Relaxed structures from a DFT study of P substituting for Si at the Σ3 (112)[1-10] symmetric tilt grain boundary in fluorite CoSi2

They can include metastable forms and reference structures, such as a clean host or a free molecule. Learned potentials proposed many of the starting structures, and made any amorphous part.

A periodic cell (Co66PSi131), relaxed in r2SCAN with the first 27 atoms held:
198
Lattice="11.276 0 0 0 9.2068 0 0 0 24.1439" pbc="T T T"
Si 0.94 2.665 0.966
Si 4.698 2.665 0.966
Si 8.457 2.665 0.966
Co 0.94 4.941 1.145
Co 4.698 4.941 1.145
Co 8.457 4.941 1.145
Si 0.94 7.253 1.174
Si 4.698 7.253 1.174
Si 8.457 7.253 1.174
Si 0.94 2.049 22.768
Si 4.698 2.049 22.768
Si 8.457 2.049 22.768
Si 0.94 6.707 22.861
Si 4.698 6.707 22.861
Si 8.457 6.707 22.861
Co 0.94 4.336 22.952
Co 4.698 4.336 22.952
Co 8.457 4.336 22.952
Si 2.819 5.311 23.992
Si 6.578 5.311 23.992
Si 10.336 5.311 23.992
Co 2.819 7.699 24.004
Co 6.578 7.699 24.004
Co 10.336 7.699 24.004
Si 2.819 0.884 24.141
Si 6.578 0.884 24.141
Si 10.336 0.884 24.141
Co 2.819 1.85 2.002
Co 6.578 1.851 2.002
Co 10.336 1.851 2.002
Si 2.818 8.722 2.093
Si 6.577 8.722 2.093
Si 10.335 8.723 2.093
Si 2.819 4.174 2.208
Si 6.578 4.175 2.208
Si 10.337 4.175 2.208
Si 0.938 1.131 3.195
Si 4.698 1.13 3.194
Si 8.456 1.131 3.198
Co 0.938 8.052 3.247
Co 4.697 8.051 3.247
Co 8.455 8.052 3.247
Si 0.939 5.715 3.267
Si 4.697 5.715 3.267
Si 8.456 5.715 3.267
Si 2.818 2.622 4.255
Si 6.578 2.622 4.256
Si 10.334 2.622 4.256
Co 2.818 4.937 4.346
Co 6.577 4.938 4.346
Co 10.336 4.938 4.346
Si 2.817 7.247 4.344
Si 6.576 7.249 4.346
Si 10.334 7.25 4.347
Co 0.938 1.879 5.358
Co 4.699 1.879 5.358
Co 8.457 1.879 5.365
Si 0.939 4.179 5.421
Si 4.699 4.178 5.421
Si 8.457 4.178 5.42
Si 0.938 8.782 5.417
Si 4.698 8.782 5.417
Si 8.456 8.782 5.418
Si 2.818 1.111 6.451
Si 6.575 1.113 6.459
Si 10.337 1.113 6.459
Si 2.817 5.713 6.507
Si 6.575 5.713 6.509
Si 10.335 5.713 6.509
Co 2.817 8.014 6.511
Co 6.576 8.016 6.515
Co 10.335 8.016 6.516
Si 0.937 2.642 7.541
Si 4.694 2.642 7.541
Si 8.453 2.644 7.549
Co 4.696 4.95 7.6
Co 0.938 4.95 7.601
Co 8.455 4.953 7.596
Si 0.939 7.248 7.597
Si 4.695 7.247 7.596
Si 8.455 7.25 7.601
Co 2.816 1.874 8.628
Co 6.566 1.873 8.643
Co 10.341 1.874 8.643
Si 2.817 4.174 8.664
Si 6.577 4.17 8.665
Si 10.332 4.17 8.665
Si 2.815 8.776 8.651
Si 6.57 8.776 8.656
Si 10.335 8.776 8.656
Si 0.943 1.096 9.704
Si 4.69 1.095 9.705
Si 8.454 1.105 9.669
Si 0.931 5.643 9.755
Si 4.698 5.642 9.755
Si 8.453 5.641 9.751
Co 0.937 8.017 9.818
Co 4.69 8.016 9.817
Co 8.452 8.029 9.825
Si 2.814 7.163 10.7
Si 6.572 7.166 10.694
Si 10.332 7.167 10.694
Si 2.816 2.545 10.768
Si 6.566 2.496 10.816
Si 10.341 2.497 10.816
Co 2.814 4.885 10.882
Co 6.583 4.877 10.871
Co 10.321 4.877 10.871
Si 8.453 3.911 11.916
Si 0.927 3.969 11.868
Si 4.702 3.969 11.867
Co 8.454 1.527 11.953
Co 1.005 1.578 12.01
Co 4.627 1.58 12.011
Si 0.94 8.367 12.041
Si 4.691 8.369 12.04
Si 8.453 8.34 12.057
Si 2.814 6.485 13.033
Si 6.571 6.547 13.032
Si 10.331 6.547 13.033
Co 2.816 4.17 13.219
Co 6.561 4.264 13.21
Co 10.345 4.264 13.21
P 2.815 1.936 13.29
Si 6.574 1.951 13.258
Si 10.333 1.951 13.258
Co 0.945 7.358 14.049
Co 4.682 7.359 14.049
Co 8.451 7.354 14.065
Si 0.919 0.463 14.188
Si 4.712 0.464 14.188
Si 8.453 0.481 14.165
Si 0.945 5.032 14.273
Si 4.685 5.032 14.273
Si 8.453 5.028 14.272
Co 2.815 1.153 15.3
Co 6.576 1.152 15.325
Co 10.331 1.151 15.325
Si 6.575 3.492 15.337
Si 10.331 3.492 15.337
Si 2.815 8.07 15.258
Si 6.572 8.07 15.256
Si 10.333 8.07 15.256
Si 2.815 3.491 15.374
Si 0.936 6.583 16.314
Si 4.695 6.583 16.314
Si 8.453 6.58 16.318
Si 0.933 1.956 16.424
Si 4.697 1.956 16.423
Si 8.454 1.958 16.424
Co 0.937 4.269 16.413
Co 4.694 4.269 16.413
Co 8.454 4.268 16.412
Co 2.816 7.325 17.417
Co 6.574 7.323 17.419
Co 10.334 7.323 17.418
Si 2.817 0.423 17.48
Si 6.577 0.42 17.493
Si 10.334 0.42 17.493
Si 2.815 5.026 17.498
Si 6.575 5.021 17.492
Si 10.332 5.021 17.492
Si 0.938 8.093 18.512
Si 4.694 8.093 18.512
Si 8.454 8.091 18.513
Co 0.939 1.19 18.588
Co 4.694 1.19 18.588
Co 8.454 1.188 18.592
Si 0.938 3.493 18.578
Si 4.697 3.493 18.578
Si 8.456 3.491 18.577
Si 2.819 6.553 19.599
Si 6.577 6.551 19.598
Si 10.336 6.551 19.598
Si 2.816 1.955 19.68
Si 6.574 1.953 19.68
Si 10.335 1.953 19.68
Co 2.818 4.246 19.674
Co 6.576 4.245 19.673
Co 10.335 4.245 19.673
Si 0.941 0.427 20.727
Si 4.699 0.427 20.727
Si 8.458 0.426 20.729
Si 0.938 5.033 20.738
Si 4.697 5.033 20.738
Si 8.456 5.032 20.738
Co 0.94 7.325 20.684
Co 4.7 7.325 20.684
Co 8.458 7.324 20.684
Si 2.82 8.099 21.715
Si 6.58 8.098 21.715
Si 10.337 8.098 21.715
Si 2.82 3.57 21.834
Si 6.578 3.57 21.834
Si 10.337 3.57 21.834
Co 2.819 1.172 21.91
Co 6.578 1.172 21.91
Co 10.337 1.172 21.91

A periodic cell (Co66PSi131), relaxed in r2SCAN with the first 27 atoms held:
198
Lattice="11.276 0 0 0 9.2068 0 0 0 24.1439" pbc="T T T"
Si 0.94 2.665 0.966
Si 4.698 2.665 0.966
Si 8.457 2.665 0.966
Co 0.94 4.941 1.145
Co 4.698 4.941 1.145
Co 8.457 4.941 1.145
Si 0.94 7.253 1.174
Si 4.698 7.253 1.174
Si 8.457 7.253 1.174
Si 0.94 2.049 22.768
Si 4.698 2.049 22.768
Si 8.457 2.049 22.768
Si 0.94 6.707 22.861
Si 4.698 6.707 22.861
Si 8.457 6.707 22.861
Co 0.94 4.336 22.952
Co 4.698 4.336 22.952
Co 8.457 4.336 22.952
Si 2.819 5.311 23.992
Si 6.578 5.311 23.992
Si 10.336 5.311 23.992
Co 2.819 7.699 24.004
Co 6.578 7.699 24.004
Co 10.336 7.699 24.004
Si 2.819 0.884 24.141
Si 6.578 0.884 24.141
Si 10.336 0.884 24.141
Co 2.82 1.851 2.001
Co 6.578 1.851 2.002
Co 10.335 1.851 2.001
Si 2.818 8.723 2.093
Si 6.577 8.722 2.093
Si 10.335 8.722 2.093
Si 2.82 4.177 2.207
Si 6.578 4.175 2.209
Si 10.336 4.177 2.207
Si 0.939 1.131 3.188
Si 4.698 1.13 3.195
Si 8.456 1.131 3.195
Co 0.938 8.052 3.246
Co 4.697 8.052 3.248
Co 8.456 8.052 3.248
Si 0.939 5.717 3.265
Si 4.699 5.715 3.267
Si 8.454 5.715 3.267
Si 2.821 2.626 4.251
Si 6.577 2.621 4.257
Si 10.333 2.626 4.251
Co 2.821 4.941 4.345
Co 6.577 4.936 4.349
Co 10.333 4.941 4.345
Si 6.576 7.247 4.346
Si 2.818 7.252 4.348
Si 10.335 7.252 4.348
Co 0.939 1.885 5.349
Co 4.696 1.877 5.362
Co 8.459 1.877 5.361
Si 0.94 4.196 5.415
Si 4.698 4.178 5.424
Si 8.457 4.177 5.423
Si 0.939 8.784 5.413
Si 4.698 8.778 5.418
Si 8.455 8.778 5.418
Si 2.816 1.112 6.442
Si 6.577 1.107 6.45
Si 10.338 1.113 6.442
Si 2.821 5.715 6.506
Si 6.575 5.704 6.513
Si 10.33 5.715 6.505
Co 2.815 8.016 6.522
Co 6.576 8.009 6.516
Co 10.338 8.016 6.523
Si 4.683 2.638 7.545
Si 8.464 2.638 7.545
Si 0.936 2.692 7.489
Co 4.692 4.944 7.607
Co 8.46 4.944 7.606
Co 0.938 4.983 7.606
Si 4.701 7.238 7.6
Si 8.451 7.238 7.6
Si 0.938 7.271 7.623
Co 2.769 1.866 8.629
Co 6.574 1.866 8.63
Co 10.38 1.866 8.628
Si 2.841 8.765 8.648
Si 10.306 8.765 8.648
Si 2.811 4.173 8.667
Si 6.576 4.165 8.67
Si 10.341 4.173 8.666
Si 6.573 8.767 8.655
P 0.936 1.125 9.6
Si 4.686 1.098 9.662
Si 8.463 1.098 9.661
Si 4.689 5.629 9.766
Si 8.458 5.629 9.766
Si 0.936 5.668 9.76
Co 4.691 8.017 9.827
Co 8.455 8.017 9.827
Co 0.935 8.133 9.87
Si 2.811 7.168 10.706
Si 6.573 7.159 10.697
Si 10.336 7.168 10.705
Si 2.834 2.524 10.794
Si 6.574 2.502 10.798
Si 10.314 2.523 10.793
Co 2.794 4.877 10.877
Co 6.573 4.873 10.877
Co 10.352 4.877 10.877
Co 0.937 1.433 11.814
Co 4.68 1.544 11.943
Co 8.47 1.543 11.943
Si 0.936 3.84 11.95
Si 4.697 3.927 11.912
Si 8.451 3.926 11.911
Si 0.935 8.255 12.108
Si 4.699 8.35 12.056
Si 8.449 8.349 12.055
Si 2.816 6.535 13.045
Si 10.33 6.534 13.045
Si 6.573 6.558 13.041
Si 2.776 1.954 13.233
Si 6.574 1.966 13.248
Si 10.372 1.954 13.232
Co 2.819 4.264 13.221
Co 6.575 4.281 13.222
Co 10.33 4.264 13.221
Co 0.935 7.335 14.099
Co 4.691 7.37 14.065
Co 8.454 7.37 14.065
Si 0.936 0.469 14.157
Si 4.69 0.498 14.158
Si 8.458 0.498 14.158
Si 0.936 5.017 14.287
Si 4.696 5.039 14.283
Si 8.453 5.039 14.283
Co 2.804 1.155 15.306
Co 6.574 1.159 15.316
Co 10.343 1.155 15.306
Si 2.817 3.49 15.341
Si 6.575 3.495 15.34
Si 10.332 3.49 15.341
Si 2.818 8.074 15.271
Si 6.574 8.083 15.262
Si 10.33 8.074 15.271
Si 0.937 6.574 16.338
Si 4.694 6.585 16.321
Si 8.455 6.585 16.322
Si 0.936 1.954 16.423
Si 4.69 1.957 16.415
Si 8.458 1.957 16.415
Co 0.936 4.26 16.422
Co 4.695 4.27 16.419
Co 8.454 4.27 16.419
Co 2.818 7.325 17.43
Co 6.575 7.326 17.421
Co 10.332 7.325 17.43
Si 2.816 0.424 17.481
Si 6.576 0.425 17.484
Si 10.335 0.424 17.481
Si 2.815 5.023 17.496
Si 6.575 5.024 17.496
Si 10.334 5.023 17.496
Si 0.937 8.093 18.517
Si 4.697 8.095 18.515
Si 8.453 8.095 18.515
Co 0.937 1.187 18.591
Co 4.694 1.19 18.586
Co 8.456 1.19 18.586
Si 0.938 3.489 18.584
Si 4.697 3.491 18.579
Si 8.456 3.491 18.58
Si 2.819 6.55 19.604
Si 6.577 6.552 19.6
Si 10.336 6.55 19.604
Si 2.816 1.953 19.68
Si 6.575 1.954 19.677
Si 10.334 1.953 19.68
Co 2.818 4.244 19.675
Co 6.576 4.245 19.674
Co 10.334 4.244 19.676
Si 0.94 0.426 20.729
Si 4.699 0.427 20.726
Si 8.458 0.427 20.726
Si 0.939 5.032 20.738
Si 4.697 5.032 20.739
Si 8.455 5.032 20.738
Co 0.941 7.324 20.687
Co 4.7 7.325 20.686
Co 8.457 7.325 20.686
Si 2.821 8.099 21.716
Si 6.579 8.1 21.717
Si 10.338 8.099 21.716
Si 2.82 3.57 21.835
Si 6.578 3.57 21.835
Si 10.336 3.57 21.836
Co 2.82 1.172 21.91
Co 6.578 1.173 21.908
Co 10.337 1.172 21.91

A periodic cell (Co66PSi131), relaxed in r2SCAN with the first 27 atoms held:
198
Lattice="11.276 0 0 0 9.2068 0 0 0 24.1439" pbc="T T T"
Si 0.94 2.665 0.966
Si 4.698 2.665 0.966
Si 8.457 2.665 0.966
Co 0.94 4.941 1.145
Co 4.698 4.941 1.145
Co 8.457 4.941 1.145
Si 0.94 7.253 1.174
Si 4.698 7.253 1.174
Si 8.457 7.253 1.174
Si 0.94 2.049 22.768
Si 4.698 2.049 22.768
Si 8.457 2.049 22.768
Si 0.94 6.707 22.861
Si 4.698 6.707 22.861
Si 8.457 6.707 22.861
Co 0.94 4.336 22.952
Co 4.698 4.336 22.952
Co 8.457 4.336 22.952
Si 2.819 5.311 23.992
Si 6.578 5.311 23.992
Si 10.336 5.311 23.992
Co 2.819 7.699 24.004
Co 6.578 7.699 24.004
Co 10.336 7.699 24.004
Si 2.819 0.884 24.141
Si 6.578 0.884 24.141
Si 10.336 0.884 24.141
Co 2.819 1.851 2
Co 6.577 1.851 1.999
Co 10.336 1.851 2
Si 2.818 8.722 2.093
Si 6.577 8.722 2.093
Si 10.335 8.722 2.093
Si 2.819 4.175 2.209
Si 6.578 4.176 2.209
Si 10.337 4.176 2.209
Si 0.939 1.128 3.188
Si 4.698 1.129 3.189
Si 8.456 1.129 3.189
Co 0.938 8.05 3.246
Co 4.697 8.05 3.246
Co 8.455 8.05 3.246
Si 0.939 5.713 3.268
Si 4.698 5.713 3.268
Si 8.456 5.714 3.268
Si 2.819 2.621 4.251
Si 6.577 2.622 4.25
Si 10.335 2.621 4.251
Co 2.819 4.935 4.349
Co 6.577 4.937 4.349
Co 10.336 4.936 4.349
Si 2.818 7.246 4.345
Si 6.576 7.248 4.347
Si 10.334 7.246 4.345
Co 0.94 1.875 5.348
Co 4.699 1.877 5.35
Co 8.456 1.877 5.35
Si 0.94 4.177 5.423
Si 4.699 4.179 5.425
Si 8.457 4.179 5.425
Si 0.939 8.776 5.417
Si 4.698 8.777 5.417
Si 8.456 8.777 5.417
Si 2.819 1.105 6.438
Si 6.577 1.109 6.444
Si 10.336 1.105 6.437
Si 2.817 5.706 6.513
Si 6.576 5.71 6.513
Si 10.334 5.706 6.513
Co 2.819 8.007 6.514
Co 6.577 8.013 6.517
Co 10.335 8.007 6.514
Si 0.936 2.641 7.527
Si 4.695 2.646 7.528
Si 8.454 2.646 7.528
Co 0.938 4.947 7.61
Co 4.698 4.952 7.61
Co 8.455 4.952 7.611
Si 0.938 7.241 7.6
Si 4.697 7.245 7.605
Si 8.455 7.245 7.606
Co 2.816 1.867 8.608
Co 6.575 1.879 8.617
Co 10.334 1.868 8.608
Si 2.816 8.769 8.649
Si 10.331 8.769 8.649
Si 2.819 4.164 8.674
Si 6.576 4.17 8.681
Si 10.333 4.164 8.675
Si 6.574 8.775 8.654
Si 0.937 1.092 9.645
Si 4.698 1.103 9.644
Si 8.452 1.103 9.644
Si 0.936 5.621 9.771
Si 4.698 5.623 9.774
Si 8.449 5.623 9.774
Co 0.935 8.016 9.824
Co 4.697 8.027 9.83
Co 8.449 8.028 9.831
Si 2.817 7.153 10.68
Si 6.573 7.153 10.697
Si 10.329 7.153 10.68
Si 2.817 2.488 10.77
Si 6.575 2.5 10.797
Si 10.332 2.489 10.77
Co 2.82 4.86 10.897
Co 6.573 4.868 10.902
Co 10.327 4.86 10.898
Co 0.937 1.519 11.938
Co 4.691 1.505 11.932
Co 8.459 1.505 11.932
Si 0.936 3.89 11.887
Si 4.651 3.872 11.976
Si 8.498 3.872 11.976
Si 0.936 8.318 12.06
Si 4.692 8.325 12.061
Si 8.455 8.325 12.062
Si 6.573 6.543 13.036
Si 2.839 6.588 13.009
Si 10.306 6.588 13.01
Si 2.817 1.999 13.244
Si 6.574 1.952 13.243
Si 10.331 1.999 13.244
Co 6.575 4.261 13.213
Co 2.745 4.337 13.297
Co 10.406 4.337 13.297
Co 0.935 7.311 14.07
Co 4.699 7.361 14.073
Co 8.447 7.361 14.073
Si 0.936 0.478 14.155
Si 4.693 0.493 14.156
Si 8.456 0.493 14.156
P 0.938 5.048 14.337
Si 4.697 5.036 14.289
Si 8.453 5.036 14.289
Co 2.813 1.154 15.309
Co 6.574 1.155 15.315
Co 10.336 1.154 15.309
Si 6.575 3.49 15.339
Si 2.817 8.077 15.261
Si 6.574 8.08 15.268
Si 10.331 8.077 15.261
Si 2.835 3.472 15.375
Si 10.314 3.472 15.375
Si 0.936 6.601 16.346
Si 4.699 6.585 16.329
Si 8.45 6.585 16.329
Si 0.936 1.961 16.418
Si 4.699 1.953 16.419
Si 8.45 1.953 16.42
Co 0.937 4.287 16.399
Co 4.701 4.268 16.425
Co 8.449 4.267 16.425
Co 2.816 7.33 17.424
Co 6.575 7.33 17.429
Co 10.334 7.33 17.424
Si 2.818 0.428 17.485
Si 6.576 0.425 17.488
Si 10.334 0.428 17.485
Si 2.82 5.028 17.5
Si 6.575 5.029 17.5
Si 10.331 5.028 17.5
Si 0.937 8.103 18.521
Si 4.696 8.096 18.518
Si 8.455 8.096 18.518
Co 0.937 1.198 18.584
Co 4.695 1.191 18.59
Co 8.456 1.191 18.59
Si 0.938 3.501 18.572
Si 4.698 3.491 18.586
Si 8.454 3.491 18.586
Si 2.818 6.555 19.603
Si 6.578 6.553 19.604
Si 10.337 6.555 19.603
Si 2.816 1.957 19.68
Si 6.575 1.954 19.682
Si 10.335 1.957 19.68
Co 2.817 4.249 19.673
Co 6.576 4.246 19.678
Co 10.335 4.249 19.673
Si 0.941 0.431 20.725
Si 4.699 0.428 20.728
Si 8.458 0.428 20.728
Si 0.938 5.035 20.739
Si 4.696 5.034 20.74
Si 8.457 5.034 20.74
Co 0.941 7.328 20.687
Co 4.699 7.326 20.687
Co 8.458 7.326 20.687
Si 2.82 8.102 21.718
Si 6.579 8.1 21.717
Si 10.338 8.101 21.718
Si 2.819 3.572 21.834
Si 6.578 3.571 21.837
Si 10.337 3.571 21.834
Co 2.819 1.174 21.909
Co 6.578 1.172 21.91
Co 10.337 1.174 21.909

A periodic cell (Co66PSi131), relaxed in r2SCAN with the first 27 atoms held:
198
Lattice="11.276 0 0 0 9.2068 0 0 0 24.1439" pbc="T T T"
Si 0.94 2.665 0.966
Si 4.698 2.665 0.966
Si 8.457 2.665 0.966
Co 0.94 4.941 1.145
Co 4.698 4.941 1.145
Co 8.457 4.941 1.145
Si 0.94 7.253 1.174
Si 4.698 7.253 1.174
Si 8.457 7.253 1.174
Si 0.94 2.049 22.768
Si 4.698 2.049 22.768
Si 8.457 2.049 22.768
Si 0.94 6.707 22.861
Si 4.698 6.707 22.861
Si 8.457 6.707 22.861
Co 0.94 4.336 22.952
Co 4.698 4.336 22.952
Co 8.457 4.336 22.952
Si 2.819 5.311 23.992
Si 6.578 5.311 23.992
Si 10.336 5.311 23.992
Co 2.819 7.699 24.004
Co 6.578 7.699 24.004
Co 10.336 7.699 24.004
Si 2.819 0.884 24.141
Si 6.578 0.884 24.141
Si 10.336 0.884 24.141
Co 2.819 1.851 2
Co 6.578 1.851 2
Co 10.336 1.851 2
Si 2.818 8.722 2.094
Si 6.577 8.722 2.093
Si 10.335 8.722 2.093
Si 2.819 4.176 2.209
Si 6.578 4.177 2.21
Si 10.337 4.177 2.209
Si 0.938 1.129 3.189
Si 4.698 1.129 3.189
Si 8.456 1.13 3.191
Co 0.938 8.051 3.247
Co 4.697 8.051 3.247
Co 8.455 8.051 3.248
Si 0.939 5.714 3.269
Si 4.698 5.714 3.268
Si 8.456 5.714 3.269
Si 2.818 2.622 4.251
Si 6.578 2.623 4.251
Si 10.335 2.623 4.251
Co 2.818 4.937 4.348
Si 2.817 7.247 4.347
Si 6.576 7.248 4.349
Si 10.334 7.248 4.349
Co 6.577 4.938 4.35
Co 10.336 4.938 4.35
Co 0.938 1.878 5.349
Co 4.699 1.878 5.349
Co 8.457 1.878 5.352
Si 0.94 4.181 5.426
Si 4.698 4.181 5.426
Si 8.457 4.181 5.426
Si 0.938 8.778 5.418
Si 4.698 8.778 5.418
Si 8.456 8.778 5.42
Si 2.818 1.107 6.437
Si 6.577 1.109 6.442
Si 10.335 1.109 6.442
Si 2.817 5.71 6.511
Si 6.574 5.71 6.515
Si 10.336 5.71 6.515
Co 2.818 8.01 6.517
Co 6.576 8.012 6.521
Co 10.335 8.012 6.521
Si 0.936 2.649 7.526
Si 4.695 2.648 7.526
Si 8.453 2.65 7.53
Co 0.942 4.955 7.612
Co 4.693 4.955 7.612
Co 8.455 4.955 7.611
Si 0.939 7.247 7.61
Si 4.696 7.247 7.609
Si 8.455 7.248 7.61
Co 2.816 1.873 8.604
Co 6.574 1.875 8.613
Co 10.334 1.876 8.613
Si 2.817 4.169 8.681
Si 6.574 4.17 8.673
Si 10.337 4.17 8.673
Si 2.815 8.771 8.653
Si 6.573 8.773 8.658
Si 10.333 8.773 8.658
Si 0.938 1.103 9.64
Si 4.694 1.103 9.641
Si 8.454 1.105 9.643
Si 0.94 5.628 9.776
Si 4.689 5.628 9.776
Si 8.453 5.63 9.772
Co 0.938 8.029 9.84
Co 4.689 8.028 9.839
Co 8.452 8.029 9.842
Si 2.814 7.15 10.71
Si 6.57 7.155 10.699
Si 10.334 7.155 10.699
Si 2.816 2.497 10.762
Si 6.571 2.5 10.786
Si 10.336 2.5 10.786
Co 2.814 4.86 10.917
Co 6.569 4.867 10.887
Co 10.336 4.867 10.887
Co 0.935 1.512 11.925
Co 4.698 1.513 11.926
Co 8.455 1.506 11.928
Si 0.958 3.883 11.95
Si 4.672 3.884 11.949
Si 8.453 3.888 11.925
Si 0.937 8.337 12.066
Si 4.693 8.338 12.065
Si 8.453 8.324 12.069
Si 2.814 6.544 13.05
Si 6.571 6.557 13.042
Si 10.332 6.556 13.042
Si 2.815 1.957 13.208
Si 6.579 1.962 13.242
Si 10.328 1.962 13.242
Co 6.577 4.277 13.22
Co 10.33 4.276 13.219
Co 2.816 4.273 13.323
Co 0.937 7.386 14.076
Co 4.69 7.387 14.076
Co 8.452 7.36 14.076
Si 0.939 0.509 14.161
Si 4.692 0.51 14.161
Si 8.453 0.489 14.16
Si 8.453 5.035 14.282
Si 0.898 5.077 14.273
Si 4.732 5.078 14.273
Co 2.815 1.229 15.318
Co 6.577 1.158 15.317
Co 10.329 1.158 15.317
Si 6.57 3.494 15.339
Si 10.336 3.494 15.339
Si 2.815 8.121 15.269
Si 6.577 8.082 15.269
Si 10.329 8.082 15.269
P 2.816 3.494 15.355
Si 0.944 6.587 16.324
Si 4.687 6.587 16.324
Si 8.454 6.579 16.326
Si 0.908 1.941 16.434
Si 4.722 1.941 16.434
Si 8.453 1.956 16.422
Co 0.983 4.252 16.391
Co 4.648 4.252 16.391
Co 8.454 4.264 16.418
Co 2.816 7.344 17.424
Co 6.569 7.316 17.423
Co 10.339 7.316 17.423
Si 2.817 0.439 17.481
Si 6.58 0.416 17.488
Si 10.331 0.416 17.489
Si 6.556 5.014 17.482
Si 10.351 5.014 17.482
Si 2.816 5.054 17.52
Si 0.935 8.097 18.518
Si 4.697 8.097 18.518
Si 8.454 8.085 18.513
Co 0.935 1.19 18.593
Co 4.698 1.19 18.593
Co 8.454 1.184 18.591
Si 0.943 3.493 18.573
Si 4.692 3.493 18.573
Si 8.456 3.487 18.579
Si 6.577 6.547 19.6
Si 10.336 6.547 19.6
Si 2.819 6.561 19.605
Si 2.816 1.956 19.682
Si 6.577 1.951 19.681
Si 10.331 1.951 19.681
Co 2.818 4.25 19.674
Co 6.571 4.242 19.666
Co 10.34 4.242 19.666
Si 0.94 0.427 20.73
Si 4.7 0.427 20.73
Si 8.458 0.423 20.729
Si 0.938 5.034 20.739
Si 4.697 5.034 20.739
Si 8.456 5.028 20.732
Co 0.939 7.326 20.687
Co 4.701 7.326 20.687
Co 8.458 7.321 20.685
Si 2.82 8.101 21.719
Si 6.58 8.099 21.717
Si 10.336 8.098 21.717
Si 2.82 3.571 21.835
Si 6.578 3.57 21.832
Si 10.337 3.57 21.832
Co 2.819 1.174 21.91
Co 6.579 1.172 21.91
Co 10.336 1.172 21.91
